Relaxed structures from a DFT study of InEt3 adsorbed on hydroxylated α-Al2O3(0001), with 15.3 bridging OH per nm²

They can include metastable forms and reference structures, such as a clean host or a free molecule. Learned potentials proposed many of the starting structures, and made any amorphous part.

The free adsorbate (C6H15In), relaxed in r2SCAN+rVV10:
22
C6H15In
In -0.003 0.007 0.005
C -2.829 -0.174 -1.358
C -2.052 -0.732 -0.167
H -3.85 -0.565 -1.406
H -2.346 -0.421 -2.307
H -2.903 0.915 -1.318
H -2.004 -1.824 -0.208
H -2.561 -0.498 0.774
C 0.64 -1.76 2.522
C 1.292 -0.727 1.605
H 0.319 -2.646 1.97
H 1.32 -2.101 3.31
H -0.248 -1.359 3.016
H 2.192 -1.135 1.135
H 1.631 0.143 2.176
C 2.195 1.918 -1.176
C 0.753 1.478 -1.424
H 2.314 2.374 -0.191
H 2.888 1.074 -1.217
H 2.537 2.651 -1.914
H 0.643 1.047 -2.424
H 0.074 2.336 -1.401

A slab (Al49C6H36InO84), relaxed in r2SCAN+rVV10 with the first 35 atoms held:
176
Lattice="12.5758 0 0 -6.2879 10.891 0 0 0 31" pbc="T T F"
Al 0.001 0 5
Al 8.085 1.556 5
Al 3.594 3.112 5
Al -0.897 4.668 5
Al 7.187 6.224 5
Al 2.696 7.78 5
Al -1.796 9.335 5
O 11.002 0.59 5.137
O 1.299 1.069 5.137
O 3.871 1.453 5.137
O 6.511 2.146 5.137
O 9.383 2.625 5.137
O -0.621 3.009 5.137
O 2.019 3.702 5.137
O 4.892 4.181 5.137
O 7.464 4.565 5.137
O -2.472 5.258 5.137
O 0.401 5.737 5.137
O 2.972 6.121 5.137
O 5.612 6.814 5.137
O -4.091 7.293 5.137
O -1.519 7.677 5.137
O 1.121 8.369 5.137
O 3.994 8.848 5.137
O 6.565 9.233 5.137
O -3.37 9.925 5.137
O -0.498 10.404 5.137
O 2.074 10.789 5.137
Al 5.391 1.038 6.002
Al 0.899 2.594 6.002
Al 8.984 4.149 6.002
Al 4.492 5.705 6.002
Al 0.001 7.261 6.002
Al -4.49 8.817 6.002
Al 3.594 10.373 6.002
Al 2.696 0.519 6.28
Al 10.78 2.075 6.28
Al 6.289 3.632 6.282
Al 1.797 5.186 6.281
Al -2.695 6.742 6.282
Al 5.391 8.298 6.282
Al 0.899 9.855 6.28
O 4.275 0.067 7.281
O 6.787 0.559 7.278
O 9.599 0.933 7.276
O -0.215 1.62 7.279
O 2.298 2.115 7.278
O 5.104 2.49 7.28
O 7.869 3.178 7.28
O 10.382 3.67 7.276
O 0.613 4.045 7.279
O 3.376 4.736 7.282
O 5.889 5.226 7.279
O 8.699 5.6 7.279
O -1.114 6.288 7.28
O 1.398 6.783 7.282
O 4.206 7.155 7.281
O 6.972 7.844 7.281
O -3.089 8.34 7.283
O -0.283 8.713 7.28
O 2.478 9.4 7.279
O 4.994 9.893 7.276
O -4.77 10.266 7.28
Al -0.901 4.665 8.148
Al 2.696 7.781 8.149
Al -6.285 10.886 8.148
Al 8.086 1.555 8.153
Al 3.593 3.112 8.154
Al 7.188 6.222 8.154
Al -1.792 9.339 8.15
Al 5.39 1.044 8.612
Al 0.895 2.591 8.609
Al 8.976 4.147 8.613
Al 4.487 5.707 8.614
Al 0.001 7.261 8.609
Al -4.485 8.815 8.616
Al 3.592 10.375 8.609
O 8.363 0.128 9.452
O 11.19 0.47 9.464
O 1.113 0.957 9.456
O 3.87 1.669 9.473
O 6.695 2.045 9.46
O 9.201 2.518 9.466
O -0.626 3.223 9.462
O 2.201 3.593 9.46
O 4.699 4.077 9.47
O 7.46 4.79 9.466
O -2.292 5.138 9.468
O 0.207 5.63 9.472
O 2.962 6.349 9.474
O 5.794 6.701 9.468
O 8.302 7.185 9.467
O -1.515 7.886 9.466
O 1.301 8.264 9.474
O 3.814 8.741 9.458
O 6.571 9.452 9.464
O -3.173 9.816 9.483
O -0.69 10.301 9.471
Al 2.688 0.518 10.38
Al 10.78 2.053 10.392
Al 6.286 3.632 10.397
Al 1.786 5.186 10.378
Al -2.694 6.731 10.397
Al 5.395 8.293 10.389
Al 0.91 9.885 10.399
Al 12.564 0.009 10.718
Al 8.07 1.59 10.727
Al 3.566 3.141 10.729
Al -0.938 4.648 10.716
Al 7.167 6.241 10.727
Al 2.686 7.818 10.712
Al -1.775 9.316 10.717
O 6.915 0.48 11.553
H 4.896 0.591 11.592
O 9.605 1.085 11.561
O -0.413 1.53 11.621
O 2.434 1.996 11.567
H 0.339 2.146 11.628
O 5.101 2.669 11.571
O 7.66 3.106 11.627
O 10.52 3.526 11.605
O 0.62 4.222 11.56
O 3.143 4.674 11.624
O 6.032 5.118 11.607
O 8.706 5.773 11.579
O -1.339 6.155 11.644
O 1.493 6.727 11.622
O 4.206 7.321 11.572
O 6.765 7.766 11.622
O -2.922 8.222 11.588
H 7.512 8.388 11.64
O -0.249 9.007 11.639
O 2.289 9.336 11.605
O 5.15 9.774 11.608
O -4.751 10.441 11.579
H 8.405 3.729 11.662
H 3.901 5.284 11.657
H -0.508 6.642 11.666
H 3.03 9.963 11.652
O -2.158 10.873 11.671
H 0.18 8.194 11.919
H 7.116 0.171 12.44
H 5.529 9.502 12.447
H 9.761 1.298 12.481
H 2.638 1.773 12.48
H 5.266 2.872 12.492
H -1.694 3.26 12.454
H 0.803 4.392 12.483
H 6.393 4.842 12.453
H 8.866 6.033 12.487
H 1.869 6.438 12.459
H 4.369 7.588 12.477
H -2.608 8.004 12.47
H -4.654 10.755 12.483
H 6.255 1.553 13.828
H -4.322 8.03 13.813
H 1.357 1.009 13.945
H 2.834 3.118 13.971
H 1.007 10.062 14.041
In -2.227 10.732 14.016
H -1.722 7.979 14.077
C 5.944 0.828 14.585
C 2.263 1.07 14.561
C -2.386 8.628 14.662
C -3.797 8.05 14.772
C 2.581 2.54 14.867
C 0.79 10.731 14.881
H 8.015 0.343 15.148
H -3.803 7.027 15.171
H 1.741 3.055 15.347
H -4.416 8.65 15.445
H 1.983 0.566 15.495
H 5.725 1.411 15.487
H 3.436 2.626 15.541
H -1.923 8.649 15.657
H 0.531 10.077 15.718

A slab (Al49C6H36InO84), relaxed in r2SCAN+rVV10 with the first 35 atoms held:
176
Lattice="12.5758 0 0 -6.2879 10.891 0 0 0 31" pbc="T T F"
Al 0.001 0 5
Al 8.085 1.556 5
Al 3.594 3.112 5
Al -0.897 4.668 5
Al 7.187 6.224 5
Al 2.696 7.78 5
Al -1.796 9.335 5
O 11.002 0.59 5.137
O 1.299 1.069 5.137
O 3.871 1.453 5.137
O 6.511 2.146 5.137
O 9.383 2.625 5.137
O -0.621 3.009 5.137
O 2.019 3.702 5.137
O 4.892 4.181 5.137
O 7.464 4.565 5.137
O -2.472 5.258 5.137
O 0.401 5.737 5.137
O 2.972 6.121 5.137
O 5.612 6.814 5.137
O -4.091 7.293 5.137
O -1.519 7.677 5.137
O 1.121 8.369 5.137
O 3.994 8.848 5.137
O 6.565 9.233 5.137
O -3.37 9.925 5.137
O -0.498 10.404 5.137
O 2.074 10.789 5.137
Al 5.391 1.038 6.002
Al 0.899 2.594 6.002
Al 8.984 4.149 6.002
Al 4.492 5.705 6.002
Al 0.001 7.261 6.002
Al -4.49 8.817 6.002
Al 3.594 10.373 6.002
Al 2.697 0.519 6.28
Al 10.78 2.075 6.28
Al 6.288 3.631 6.281
Al 1.798 5.188 6.282
Al -2.694 6.743 6.28
Al 5.39 8.298 6.282
Al 0.899 9.854 6.281
O 4.276 0.065 7.28
O 6.789 0.559 7.276
O 9.601 0.933 7.282
O -0.216 1.621 7.281
O 2.296 2.114 7.279
O 5.105 2.489 7.278
O 7.868 3.177 7.279
O 10.383 3.67 7.278
O 0.613 4.043 7.281
O 3.376 4.733 7.28
O 5.89 5.227 7.278
O 8.699 5.601 7.278
O -1.114 6.289 7.279
O 1.4 6.782 7.279
O 4.208 7.157 7.28
O 6.971 7.845 7.28
O -3.092 8.338 7.277
O -0.282 8.712 7.279
O 2.48 9.4 7.28
O 4.992 9.897 7.281
O -4.774 10.269 7.279
Al 0.003 -0.001 8.145
Al 8.083 1.554 8.149
Al -0.899 4.669 8.15
Al 3.595 3.11 8.152
Al 7.187 6.223 8.152
Al 2.696 7.779 8.153
Al -1.794 9.333 8.152
Al 5.387 1.036 8.612
Al 0.897 2.595 8.61
Al 8.978 4.153 8.609
Al 4.488 5.705 8.613
Al -0.001 7.26 8.613
Al -4.489 8.815 8.611
Al 3.591 10.376 8.615
O 8.356 0.12 9.457
O 11.196 0.485 9.483
O 1.108 0.968 9.475
O 3.868 1.675 9.464
O 6.692 2.033 9.465
O 9.191 2.521 9.457
O -0.626 3.218 9.473
O 2.205 3.587 9.465
O 4.705 4.074 9.465
O 7.461 4.79 9.462
O -2.286 5.145 9.462
O 0.214 5.626 9.462
O 2.971 6.345 9.465
O 5.795 6.701 9.467
O 8.299 7.187 9.466
O -1.519 7.898 9.464
O 1.306 8.255 9.468
O 3.809 8.748 9.47
O 6.559 9.453 9.455
O -3.181 9.812 9.46
O -0.681 10.298 9.466
Al 2.706 0.515 10.389
Al 10.758 2.081 10.38
Al 6.287 3.629 10.387
Al 1.8 5.183 10.39
Al -2.691 6.739 10.39
Al 5.389 8.294 10.388
Al 0.901 9.852 10.392
Al 8.059 1.574 10.72
Al 3.573 3.129 10.725
Al -0.915 4.688 10.721
Al 7.164 6.242 10.723
Al 2.671 7.795 10.727
Al -1.814 9.354 10.724
Al 6.286 10.889 10.707
O 9.616 1.106 11.533
O 0.625 4.201 11.548
O -4.75 10.426 11.535
O 6.944 0.445 11.614
O 2.439 2 11.608
H 0.373 2.172 11.615
O 5.114 2.653 11.567
O 7.661 3.1 11.617
O -2.054 3.557 11.583
H 8.412 3.718 11.634
O 3.172 4.651 11.624
O 6.036 5.112 11.606
O 8.705 5.767 11.569
O -1.322 6.203 11.628
O 1.544 6.662 11.607
O 4.217 7.332 11.571
O 6.765 7.768 11.623
O -2.944 8.223 11.606
H 7.524 8.376 11.638
O -0.274 8.879 11.569
O 2.275 9.32 11.625
O 5.16 9.792 11.628
H 3.03 9.932 11.637
O -2.215 10.877 11.625
H 4.825 0.601 11.654
O -0.373 1.538 11.691
H 3.926 5.264 11.654
H -0.568 6.817 11.66
H 6.412 4.834 12.444
H -2.572 7.954 12.449
H 5.563 9.479 12.443
H 7.319 0.178 12.457
H 9.768 1.204 12.476
H 2.794 1.707 12.451
H 5.284 2.888 12.478
H -1.806 3.378 12.493
H 0.778 4.402 12.472
H 8.871 6.019 12.477
H 1.901 6.377 12.451
H 4.377 7.575 12.482
H -0.107 9.128 12.478
H -4.572 10.575 12.464
H 1.937 3.625 13.834
H 8.637 2.21 13.875
H 3.375 10.729 13.908
In -0.525 1.355 14.022
H -0.598 4.185 14.02
H -5.368 9.835 14.174
H 2.056 0.286 14.279
C 10.022 0.638 14.564
C -0.102 3.434 14.645
C -5.221 10.831 14.607
C 8.949 1.707 14.797
C 1.394 3.732 14.779
H 1.591 4.745 15.15
H 8.041 1.292 15.25
H 10.244 0.14 15.516
H 9.311 2.489 15.47
H 1.871 3.042 15.48
H -0.583 3.531 15.625
C -5.228 10.723 16.136
H -4.447 10.055 16.513
H 6.393 10.339 16.505
H 1.215 0.805 16.611

A slab (Al49C6H36InO84), relaxed in r2SCAN+rVV10 with the first 35 atoms held:
176
Lattice="12.5758 0 0 -6.2879 10.891 0 0 0 31" pbc="T T F"
Al 0.001 0 5
Al 8.085 1.556 5
Al 3.594 3.112 5
Al -0.897 4.668 5
Al 7.187 6.224 5
Al 2.696 7.78 5
Al -1.796 9.335 5
O 11.002 0.59 5.137
O 1.299 1.069 5.137
O 3.871 1.453 5.137
O 6.511 2.146 5.137
O 9.383 2.625 5.137
O -0.621 3.009 5.137
O 2.019 3.702 5.137
O 4.892 4.181 5.137
O 7.464 4.565 5.137
O -2.472 5.258 5.137
O 0.401 5.737 5.137
O 2.972 6.121 5.137
O 5.612 6.814 5.137
O -4.091 7.293 5.137
O -1.519 7.677 5.137
O 1.121 8.369 5.137
O 3.994 8.848 5.137
O 6.565 9.233 5.137
O -3.37 9.925 5.137
O -0.498 10.404 5.137
O 2.074 10.789 5.137
Al 5.391 1.038 6.002
Al 0.899 2.594 6.002
Al 8.984 4.149 6.002
Al 4.492 5.705 6.002
Al 0.001 7.261 6.002
Al -4.49 8.817 6.002
Al 3.594 10.373 6.002
Al 2.696 0.52 6.28
Al 10.78 2.074 6.28
Al 6.289 3.631 6.282
Al 1.797 5.186 6.28
Al -2.695 6.742 6.282
Al 5.391 8.298 6.282
Al 0.899 9.856 6.28
O 4.275 0.067 7.28
O 6.788 0.559 7.277
O 9.599 0.933 7.277
O -0.215 1.62 7.278
O 2.298 2.116 7.278
O 5.104 2.489 7.281
O 7.869 3.177 7.28
O 10.382 3.67 7.276
O 0.614 4.045 7.279
O 3.375 4.736 7.282
O 5.889 5.226 7.279
O 8.699 5.6 7.279
O -1.113 6.288 7.28
O 1.398 6.782 7.281
O 4.206 7.155 7.281
O 6.972 7.844 7.28
O -3.089 8.339 7.282
O -0.283 8.713 7.281
O 2.479 9.4 7.279
O 4.994 9.893 7.275
O -4.77 10.266 7.28
Al -0.901 4.666 8.147
Al 2.696 7.781 8.149
Al -1.793 9.339 8.149
Al -6.285 10.887 8.149
Al 8.086 1.554 8.154
Al 3.593 3.113 8.154
Al 7.187 6.222 8.153
Al 5.389 1.044 8.612
Al 0.896 2.591 8.608
Al 8.976 4.146 8.612
Al 4.487 5.707 8.615
Al 0.001 7.261 8.609
Al -4.486 8.816 8.616
Al 3.594 10.374 8.609
O 8.365 0.127 9.454
O 11.191 0.471 9.464
O 1.114 0.961 9.456
O 3.865 1.667 9.472
O 6.699 2.04 9.46
O 9.201 2.518 9.466
O -0.625 3.224 9.461
O 2.201 3.591 9.464
O 4.698 4.076 9.465
O 7.46 4.789 9.464
O -2.291 5.138 9.466
O 0.208 5.631 9.472
O 2.962 6.349 9.475
O 5.795 6.701 9.468
O 8.303 7.186 9.469
O -1.517 7.884 9.465
O 1.304 8.263 9.47
O 3.816 8.741 9.459
O 6.568 9.451 9.46
O -3.17 9.813 9.48
O -0.689 10.304 9.47
Al 2.689 0.516 10.381
Al 10.782 2.053 10.39
Al 6.287 3.63 10.393
Al 1.788 5.186 10.38
Al -2.695 6.731 10.394
Al 5.398 8.294 10.393
Al 0.911 9.883 10.392
Al 12.566 0.01 10.719
Al 8.071 1.589 10.73
Al 3.569 3.142 10.73
Al -0.937 4.648 10.715
Al 7.165 6.238 10.727
Al 2.688 7.818 10.712
Al -1.778 9.316 10.714
O 5.111 2.663 11.546
O -4.744 10.437 11.55
O 6.923 0.475 11.576
H 4.889 0.59 11.604
O 9.608 1.085 11.561
O -0.413 1.531 11.621
O 2.441 1.999 11.589
H 0.34 2.146 11.633
O 7.661 3.106 11.626
O 10.522 3.527 11.605
O 0.619 4.224 11.561
O 3.145 4.673 11.624
O 6.027 5.116 11.601
O 8.708 5.769 11.573
O -1.339 6.157 11.643
O 1.494 6.729 11.623
O 4.207 7.324 11.575
O 6.769 7.763 11.623
O -2.92 8.223 11.608
H 7.519 8.381 11.64
O -0.244 9.001 11.615
O 2.291 9.337 11.606
O 5.154 9.776 11.609
H 3.037 9.959 11.646
H 8.406 3.729 11.66
H 3.905 5.281 11.66
H -0.506 6.642 11.665
O -2.16 10.866 11.676
H 0.18 8.191 11.912
H 7.17 0.128 12.437
H 9.773 1.304 12.478
H 2.675 1.785 12.495
H 5.296 2.799 12.474
H -1.687 3.259 12.451
H 0.797 4.413 12.482
H 6.359 4.835 12.456
H 8.87 6.017 12.483
H 1.867 6.448 12.464
H 4.37 7.589 12.48
H -2.568 7.983 12.47
H 5.52 9.52 12.459
H -4.612 10.678 12.472
H 6.122 1.643 13.819
H -5.273 9.132 13.861
H 1.392 0.831 13.973
H 3.984 3.12 14.004
H -1.591 7.857 13.962
H 0.679 8.99 14.042
In -2.201 10.635 14.029
C 1.949 0.1 14.574
C 5.345 1.477 14.571
C -1.394 8.681 14.655
C -5.168 9.719 14.779
C 4.564 2.762 14.863
C 0.108 8.747 14.941
H 5.213 3.592 15.171
H 6.398 9.931 15.152
H 0.499 7.8 15.332
H 2.077 0.607 15.539
H 5.885 1.173 15.475
H -4.693 9.056 15.506
H -1.939 8.424 15.571
H 3.842 2.613 15.669
H 0.34 9.514 15.685

A slab (Al49C6H36InO84), relaxed in r2SCAN+rVV10 with the first 35 atoms held:
176
Lattice="12.5758 0 0 -6.2879 10.891 0 0 0 31" pbc="T T F"
Al 0.001 0 5
Al 8.085 1.556 5
Al 3.594 3.112 5
Al -0.897 4.668 5
Al 7.187 6.224 5
Al 2.696 7.78 5
Al -1.796 9.335 5
O 11.002 0.59 5.137
O 1.299 1.069 5.137
O 3.871 1.453 5.137
O 6.511 2.146 5.137
O 9.383 2.625 5.137
O -0.621 3.009 5.137
O 2.019 3.702 5.137
O 4.892 4.181 5.137
O 7.464 4.565 5.137
O -2.472 5.258 5.137
O 0.401 5.737 5.137
O 2.972 6.121 5.137
O 5.612 6.814 5.137
O -4.091 7.293 5.137
O -1.519 7.677 5.137
O 1.121 8.369 5.137
O 3.994 8.848 5.137
O 6.565 9.233 5.137
O -3.37 9.925 5.137
O -0.498 10.404 5.137
O 2.074 10.789 5.137
Al 5.391 1.038 6.002
Al 0.899 2.594 6.002
Al 8.984 4.149 6.002
Al 4.492 5.705 6.002
Al 0.001 7.261 6.002
Al -4.49 8.817 6.002
Al 3.594 10.373 6.002
Al 2.696 0.52 6.281
Al 10.78 2.074 6.28
Al 6.288 3.631 6.281
Al 1.798 5.187 6.281
Al -2.694 6.743 6.281
Al 5.39 8.298 6.281
Al 0.899 9.855 6.282
O 4.272 0.066 7.284
O 6.788 0.559 7.278
O 9.598 0.933 7.277
O -0.215 1.621 7.28
O 2.298 2.115 7.278
O 5.106 2.489 7.279
O 7.869 3.178 7.281
O 10.382 3.671 7.276
O 0.616 4.044 7.278
O 3.378 4.732 7.281
O 5.891 5.226 7.276
O 8.7 5.603 7.28
O -1.116 6.29 7.284
O 1.398 6.782 7.277
O 4.208 7.156 7.278
O 6.972 7.845 7.279
O -3.09 8.341 7.282
O -0.286 8.71 7.284
O 2.478 9.401 7.278
O 4.993 9.894 7.276
O -4.772 10.268 7.282
Al 0 0 8.15
Al -0.894 4.664 8.148
Al 7.184 6.221 8.147
Al 8.086 1.553 8.153
Al 3.595 3.11 8.154
Al 2.695 7.778 8.15
Al -1.795 9.339 8.157
Al 5.389 1.042 8.614
Al 0.899 2.592 8.613
Al 8.978 4.144 8.608
Al 4.488 5.705 8.613
Al -0.001 7.262 8.613
Al -4.494 8.824 8.609
Al 3.591 10.374 8.61
O 8.362 0.124 9.459
O 11.188 0.478 9.463
O 1.115 0.961 9.464
O 3.869 1.677 9.465
O 6.697 2.039 9.467
O 9.2 2.52 9.465
O -0.622 3.23 9.462
O 2.205 3.59 9.466
O 4.708 4.077 9.469
O 7.465 4.795 9.461
O -2.286 5.14 9.461
O 0.213 5.63 9.465
O 2.969 6.344 9.463
O 5.799 6.702 9.462
O 8.305 7.201 9.468
O -1.53 7.899 9.481
O 1.306 8.258 9.462
O 3.805 8.742 9.459
O 6.561 9.455 9.458
O -3.187 9.802 9.492
O -0.685 10.299 9.463
Al -2.697 6.723 10.349
Al 2.696 0.52 10.392
Al 10.783 2.069 10.391
Al 6.293 3.635 10.395
Al 1.801 5.184 10.388
Al 5.381 8.296 10.38
Al 0.909 9.86 10.389
Al 12.557 0.014 10.718
Al 8.067 1.581 10.726
Al 3.574 3.133 10.727
Al -0.916 4.675 10.719
Al 7.168 6.25 10.718
Al 2.67 7.801 10.722
Al -1.802 9.367 10.738
O -0.25 8.891 11.549
O 6.939 0.453 11.597
H 4.819 0.622 11.649
O 9.609 1.102 11.565
O -0.418 1.536 11.621
O 2.438 2 11.602
O 5.115 2.662 11.572
O 7.666 3.104 11.626
O -2.048 3.559 11.606
O 0.623 4.211 11.565
O 3.167 4.655 11.627
O 6.052 5.121 11.613
O 8.724 5.807 11.552
O -1.295 6.222 11.61
O 1.535 6.671 11.601
H -0.497 6.783 11.596
O 4.211 7.319 11.562
O 6.755 7.776 11.609
H 7.465 8.437 11.627
O 2.28 9.324 11.621
O 5.133 9.779 11.596
H 3.036 9.934 11.649
O -4.762 10.418 11.566
O -2.216 10.889 11.627
H 0.336 2.149 11.651
H 8.422 3.714 11.66
H 3.916 5.274 11.656
O -2.836 8.233 11.789
H -2.175 7.7 12.265
H 1.895 6.404 12.45
H 5.486 9.509 12.448
H 7.28 0.177 12.451
H 9.778 1.327 12.479
H 2.794 1.725 12.45
H 5.283 2.899 12.483
H -1.689 3.29 12.454
H 0.8 4.431 12.479
H 6.433 4.847 12.451
H 8.847 6.081 12.462
H 4.387 7.557 12.472
H -0.085 9.099 12.469
H -4.62 10.683 12.48
H -0.023 0.048 13.789
H 7.457 6.697 13.813
H -0.707 10.674 13.782
H -2.754 5.564 14.073
H -0.693 8.045 14.06
H 2.361 0.684 14.185
In -3.36 8.805 14.175
C 8.166 6.918 14.615
C -1.22 8.757 14.706
C -0.541 10.129 14.716
C -4.341 10.71 14.716
C -5.868 10.775 14.774
C 9.121 5.752 14.894
H 0.541 10.072 14.889
H 8.593 4.81 15.084
H 6.28 9.855 15.184
H 0.066 0.709 15.402
H 7.551 7.11 15.501
H -0.954 10.762 15.505
H -1.169 8.311 15.706
H -3.935 10.806 15.731
H -2.835 5.956 15.771

The free adsorbate (C6H15In), relaxed in r2SCAN+rVV10:
22
C6H15In
In -0.004 -0.008 -0.047
C -2.892 -1.252 -0.019
C -2.186 0.102 -0.062
H -3.982 -1.151 -0.032
H -2.633 -1.814 0.881
H -2.618 -1.879 -0.87
H -2.486 0.727 0.785
H -2.476 0.665 -0.956
C 0.357 3.112 0.021
C 1.18 1.828 -0.055
H -0.241 3.155 0.934
H 0.986 4.009 0.007
H -0.34 3.195 -0.816
H 1.89 1.767 0.776
H 1.793 1.812 -0.962
C 2.528 -1.852 0.128
C 1.012 -1.943 -0.031
H 2.984 -1.265 -0.672
H 2.808 -1.37 1.068
H 3.006 -2.837 0.118
H 0.569 -2.546 0.768
H 0.748 -2.454 -0.962
